Relaxed surfaces of Na3AlIn2Te6 (I-42d)

Miller indices refer to the conventional cell with roughly a = 7.3 Å, c = 32.6 Å. A slab's termination, or an adsorbate's site, needn't be the most stable one. Unless it was free, the lattice is the bulk crystal's, which may come from another functional.

A (105) slab (6 Al, 12 In, 18 Na and 36 Te atoms), relaxed in r2SCAN+rVV10 with the first 26 atoms held:
72
Lattice="7.2371 0 0 -3.6186 24.4077 0 0 0 28.9395" pbc="T T F"
In 3.619 4.604 11.814
Na 3.619 0.133 12.268
Te 2.116 22.299 12.602
Na 0 20.067 12.717
In 0 15.467 13.029
Te 1.809 17.584 13.042
Te 1.502 13.124 13.251
Al 0 10.996 13.482
Te 1.732 9.039 13.558
Na 0 6.522 13.931
Te 2.058 4.224 14.089
Na 0 1.926 14.247
Te -1.887 23.816 14.62
Al 3.619 21.859 14.696
Te -2.116 19.731 14.927
Te -1.809 15.271 15.137
In 3.619 17.388 15.15
Na 3.619 12.788 15.461
Te -1.502 10.556 15.576
Na 3.619 8.314 15.911
In 3.619 3.843 16.364
Te 5.505 5.901 16.399
Te 5.179 1.541 16.518
Te 1.887 21.589 16.637
In 0 23.648 16.672
Na 0 19.176 17.125
Te 5.882 3.745 7.6
Te 1.543 18.527 8.236
Te 1.707 23.133 8.223
Na 3.918 1.732 8.535
Na 4.212 6.292 8.522
Te 2.194 14.478 8.613
Te 2.581 9.395 8.871
In 0.365 20.899 8.985
Al 0.699 16.31 9.277
Na 0.768 11.844 9.42
Al -0.166 3.09 9.721
Te 1.706 4.944 9.845
Te 1.435 0.959 10.158
In 3.586 23.057 10.299
Na 0.522 7.792 10.355
Te -1.957 20.77 10.386
Na 3.609 18.188 10.522
Te -1.426 16.066 10.694
Na 3.761 13.693 11.118
In 3.589 9.241 11.391
Te -1.621 11.232 11.461
Te 5.17 6.938 11.714
Te 5.485 2.556 11.769
Na 0.076 14.865 17.607
Te 2.262 17.008 17.575
Te 1.47 7.65 17.905
In -0.028 9.938 17.897
Te 1.669 12.21 17.886
Te 1.821 3.712 18.486
Al -0.093 5.579 18.477
Na 0.083 1.17 18.86
Na 3.751 20.72 18.937
Te -1.5 23.08 18.962
In 4.004 11.878 19.233
Na 3.854 6.729 19.528
Te -1.777 18.278 19.541
Al 3.794 16.207 19.604
Te -1.861 14.163 19.83
Te 5.319 9.618 19.932
Na 4.235 2.932 20.395
In 0.762 22.89 20.526
In 0.7 18.141 20.708
Te 6.137 5.295 20.76
Te 5.792 0.513 21.425
Te 2.008 15.893 21.45
Te 1.879 20.507 21.407

A (107) slab (6 Al, 12 In, 18 Na and 36 Te atoms), relaxed in r2SCAN+rVV10 with the first 26 atoms held:
72
Lattice="7.2371 0 0 -3.6186 30.1661 0 0 0 26.5317" pbc="T T F"
Te 1.809 3.316 11.261
Na 0 5.819 11.34
Te 1.887 12.767 11.523
Te 2.116 8.04 11.586
Na 0 10.307 11.617
In 0 14.793 11.89
Te 1.56 17.089 12.109
In 0 19.385 12.327
Na 0 23.871 12.6
Te 2.116 26.138 12.631
Te 1.887 21.411 12.694
Na 0 28.359 12.877
Te 5.428 0.696 12.956
In 3.619 2.783 13.31
Te 5.121 5.132 13.467
Al 3.619 7.269 13.582
Te 5.35 9.213 13.822
Na 3.619 11.757 13.859
Te -1.56 14.051 14.074
Na 3.619 16.344 14.288
Te -1.887 18.888 14.325
Al 3.619 20.833 14.565
Te -2.116 22.969 14.68
In 3.619 25.318 14.838
Te -1.809 27.406 15.191
Na 3.619 29.908 15.271
Te 1.988 18.913 7.178
Te 2.454 14.377 7.466
Na 0.194 16.49 7.698
Te 1.625 23.125 8.138
Te 5.947 1.956 8.418
Na 0.173 12.803 8.555
In 0.521 20.609 8.564
Te 5.845 6.777 8.8
Te 1.891 27.61 8.779
In 0.448 25.341 9.206
Na 3.786 0.128 9.331
Na 4.188 4.277 9.37
Te 5 11.153 9.405
Na 3.225 17.215 9.404
Al 3.515 13.363 9.531
Te -1.76 15.151 9.786
In 4.248 8.548 9.918
Te -1.638 19.923 10.106
Na 3.685 22.307 10.332
Te -1.987 24.977 10.398
Al 3.633 27.065 10.652
In -0.143 1.338 10.759
Te -2.16 29.157 10.968
Na 0.15 4.337 15.521
Te 2.204 1.907 15.586
Te 1.991 6.8 15.557
Te 1.475 10.941 15.802
In -0.152 8.651 15.995
In -0.053 13.168 16.268
Te 2.294 20.002 16.602
In 0.461 27.067 16.648
Te 1.665 15.374 16.69
Al 4.35 1.451 16.896
Na 0.061 22.294 16.876
Te 1.93 24.82 17.018
Na 4.279 5.589 17.313
Na 3.685 9.531 17.379
In 4.782 19.232 17.55
Al 3.946 14.661 17.568
Te 1.644 29.306 17.635
Te 5.906 3.072 17.872
Te 5.1 12.449 18.004
Te 6.005 7.885 18.322
Na 0.802 17.909 18.539
Te 5.14 16.645 18.577
Te -0.806 20.557 19.152

A (100) slab (8 Al, 16 In, 24 Na and 48 Te atoms), relaxed in r2SCAN+rVV10 with the first 36 atoms held:
96
Lattice="7.2371 0 0 0 32.7651 0 0 0 29.4493" pbc="T T F"
Al 3.619 0 12.915
Na 0 2.67 12.915
Na 3.619 5.521 12.915
Al 0 8.191 12.915
In 3.619 10.856 12.915
Na 0 13.712 12.915
Na 3.619 16.383 12.915
In 0 19.048 12.915
In 3.619 21.909 12.915
Na 0 24.574 12.915
Na 3.619 27.244 12.915
In 0 30.1 12.915
Te 5.505 9.448 14.418
Te 5.35 31.508 14.418
Te 5.428 20.478 14.476
Te 2.116 1.257 14.647
Te 1.502 6.934 14.647
Te 2.058 12.287 14.725
Te 1.56 28.67 14.725
Te 1.502 17.64 14.802
Te 2.116 23.317 14.802
Te 5.428 4.096 14.973
Te 5.505 15.125 15.032
Te 5.35 25.831 15.032
Na 0 0 16.534
In 3.619 2.665 16.534
In 0 5.526 16.534
Na 3.619 8.191 16.534
Na 0 10.861 16.534
In 3.619 13.718 16.534
Al 0 16.383 16.534
Na 3.619 19.053 16.534
Na 0 21.904 16.534
Al 3.619 24.574 16.534
In 0 27.239 16.534
Na 3.619 30.095 16.534
Te 0.946 7.661 7.38
Te 0.958 29.393 7.398
Te 0.85 18.43 7.497
Te 5.156 4.416 7.692
Te 5.378 15.396 7.686
Te 5.175 26.073 7.745
Na 3.488 28.669 8.831
Na 3.424 17.8 8.862
In 7.216 5.797 9.043
Na 3.367 6.924 9.016
In 0.042 27.487 9.046
Al 7.217 16.693 9.083
Na 6.823 9.618 9.331
Na 6.853 20.513 9.362
Na 6.896 31.345 9.39
In 4.019 14.175 9.683
Al 4.053 25.024 9.738
In 3.977 3.146 9.757
Te 1.64 15.172 10.646
Te 1.814 25.817 10.663
Te 1.667 4.188 10.777
Te 5.285 12.129 11.019
Te 5.276 23.13 10.957
Te 5.225 1.108 11.112
Te 5.71 17.618 11.068
Te 5.698 28.614 11.123
Te 5.723 6.926 11.197
Te 1.989 20.257 11.349
Te 1.857 9.281 11.414
Te 2.037 31.313 11.406
Te 1.581 14.931 18.043
Te 1.761 25.664 18.035
Te 1.629 3.875 18.1
Te 5.158 12.232 18.326
Te 5.631 17.491 18.337
Te 5.133 23.309 18.253
Te 5.145 1.235 18.381
Te 5.571 28.511 18.43
Te 5.58 6.747 18.492
Te 1.952 20.57 18.672
Te 1.804 9.435 18.786
Te 1.978 31.554 18.803
Al 6.803 8.642 19.712
In 6.879 19.528 19.692
In 6.837 30.558 19.766
Na 4.002 4.13 20.087
Na 3.959 14.962 20.06
Na 4.033 26.001 20.118
Al 3.639 0.311 20.366
In 3.576 11.105 20.404
In 3.64 22.18 20.407
Na 0.252 23.306 20.433
Na 0.195 1.417 20.588
Na 0.131 12.286 20.618
Te 5.68 9.691 21.705
Te 5.7 20.799 21.757
Te 5.478 31.778 21.763
Te 2.768 2.047 21.952
Te 2.661 13.01 22.051
Te 2.672 24.043 22.07

A (316) slab (12 Al, 24 In, 36 Na and 72 Te atoms), relaxed in r2SCAN+rVV10 with the first 55 atoms held:
144
Lattice="19.9832 0 0 10.484 20.3432 0 0 0 27.3822" pbc="T T F"
Te 19.05 4.316 11.498
Te 15.622 11.067 11.459
Te 12.576 17.889 11.529
Te 11.763 9.686 11.631
Te 14.795 2.939 11.674
Te 22.827 5.903 11.727
Te 28.374 16.628 11.684
Te 19.767 12.719 11.82
Te 16.643 19.444 11.946
Te 10.353 1.293 11.951
Te 7.244 7.941 11.965
Te 24.097 14.641 12.08
In 14.142 5.585 12.249
In 6.772 10.671 12.249
Na 1.534 0.497 12.251
Na 5.837 2.141 12.298
Al 9.992 3.862 12.275
Na 18.449 7.227 12.298
Na 22.604 8.948 12.275
In 11.083 12.311 12.3
Na 15.234 14.033 12.275
Na 19.388 15.754 12.251
In 23.696 17.396 12.3
Al 27.846 19.119 12.275
Te 11.691 5.369 13.57
Te 8.645 12.191 13.64
Te 25.603 18.962 13.608
Te 7.831 3.988 13.742
Te 18.895 0.205 13.838
Te 24.443 10.93 13.794
Te 21.347 17.585 13.785
Te 15.835 7.021 13.93
Te 3.313 2.243 14.075
Te 12.712 13.746 14.057
Te 16.906 15.938 14.062
Te 20.165 8.944 14.191
Na 14.518 1.529 14.409
Na 18.673 3.25 14.385
In 2.84 4.973 14.36
In 7.152 6.613 14.411
Na 11.302 8.336 14.385
Na 15.457 10.057 14.362
In 19.764 11.699 14.411
Al 23.915 13.422 14.385
Na 8.086 15.142 14.362
Na 12.389 16.787 14.409
Al 16.544 18.507 14.385
In 20.695 20.23 14.36
Te 21.671 13.264 15.719
Te 18.243 20.014 15.681
Te 4.713 6.494 15.751
Te 20.511 5.232 15.905
Te 17.416 11.887 15.896
Te 25.448 14.851 15.948
Te 14.384 18.633 15.853
Te 10.02 17.081 7.436
Te 16.429 3.532 7.478
Te 10.18 0.534 7.615
Te 13.359 10.224 7.612
Te 23.86 14.104 7.649
Te 7.007 7.584 7.653
Te 18.542 12.557 7.749
Te 21.679 5.507 7.84
Te 15.439 19.237 7.797
Na 17.225 6.265 8.381
Na 10.786 19.789 8.431
Na 10.625 11.167 8.621
Na 14.309 12.845 8.608
Na 27.296 17.913 8.611
Na 13.727 4.349 8.717
In 22.635 16.187 8.658
Al 5.943 9.482 8.762
In 4.506 1.325 8.903
Al 18.29 14.778 8.895
In 9.05 2.472 8.982
In 21.546 7.947 8.981
Na 18.413 19.414 9.111
Te 19.941 16.681 9.302
Te 6.367 3.237 9.409
Te 23.406 9.938 9.355
Te 1.917 1.894 9.575
Te 18.941 8.587 9.591
Te 7.233 11.543 9.596
Te 15.885 15.34 9.551
Te 24.104 18.29 9.65
Na 12.531 0.86 9.805
Te 10.376 4.737 9.821
Na 9.45 7.75 9.803
Na 26.211 14.533 9.817
Na 5.394 6.203 9.886
Te 14.524 7.058 9.908
Te 17.667 0.102 10.049
In 17.071 2.863 10.009
Al 13.849 9.607 10.006
Na 22.327 12.831 10.014
Te 11.516 13.753 9.957
In 10.65 16.429 9.977
Al 21.297 4.42 10.181
In 18.088 11.217 10.171
In 15.013 17.946 10.263
Te 11.857 1.47 15.956
Te 8.783 8.138 16.098
Te 9.875 17.012 16.135
Te 13.035 10.313 16.215
Te 16.317 3.352 16.329
Na 23.662 9.351 16.385
Na 24.562 17.806 16.422
Na 6.841 2.611 16.456
Na 10.907 4.411 16.472
Na 7.889 11.079 16.533
Al 12.489 12.914 16.517
In 16.708 14.543 16.541
Na 20.543 16.096 16.475
In 29.185 19.758 16.496
In 3.126 0.917 16.58
In 15.675 6.148 16.557
Al 19.949 7.746 16.571
Te 17.71 7.418 17.939
Te 10.261 12.762 17.92
Te 14.253 14.2 17.91
Te 26.762 19.683 17.944
Te 0.694 0.643 17.984
Te 13.276 6.015 18.008
Al 15.486 1.749 18.086
In 12.231 8.524 18.094
In 9.232 15.272 18.093
In 12.484 0.13 18.294
Na 21.611 3.58 18.297
Al 9.139 6.933 18.344
Na 18.499 10.344 18.331
Na 22.436 11.786 18.35
Na 19.227 18.664 18.297
Na 5.526 5.149 18.412
Te 21.332 8.959 18.37
In 25.997 13.613 18.367
Na 15.31 17.088 18.38
Te 4.525 2.288 18.51
Te 18.185 15.815 18.484
Te 8.55 4.545 18.625
Te 25.439 11.037 18.644
Te 22.241 17.942 18.635
Te 13.655 2.113 19.804
Te 10.186 8.664 19.911
Te 27.176 15.558 19.888
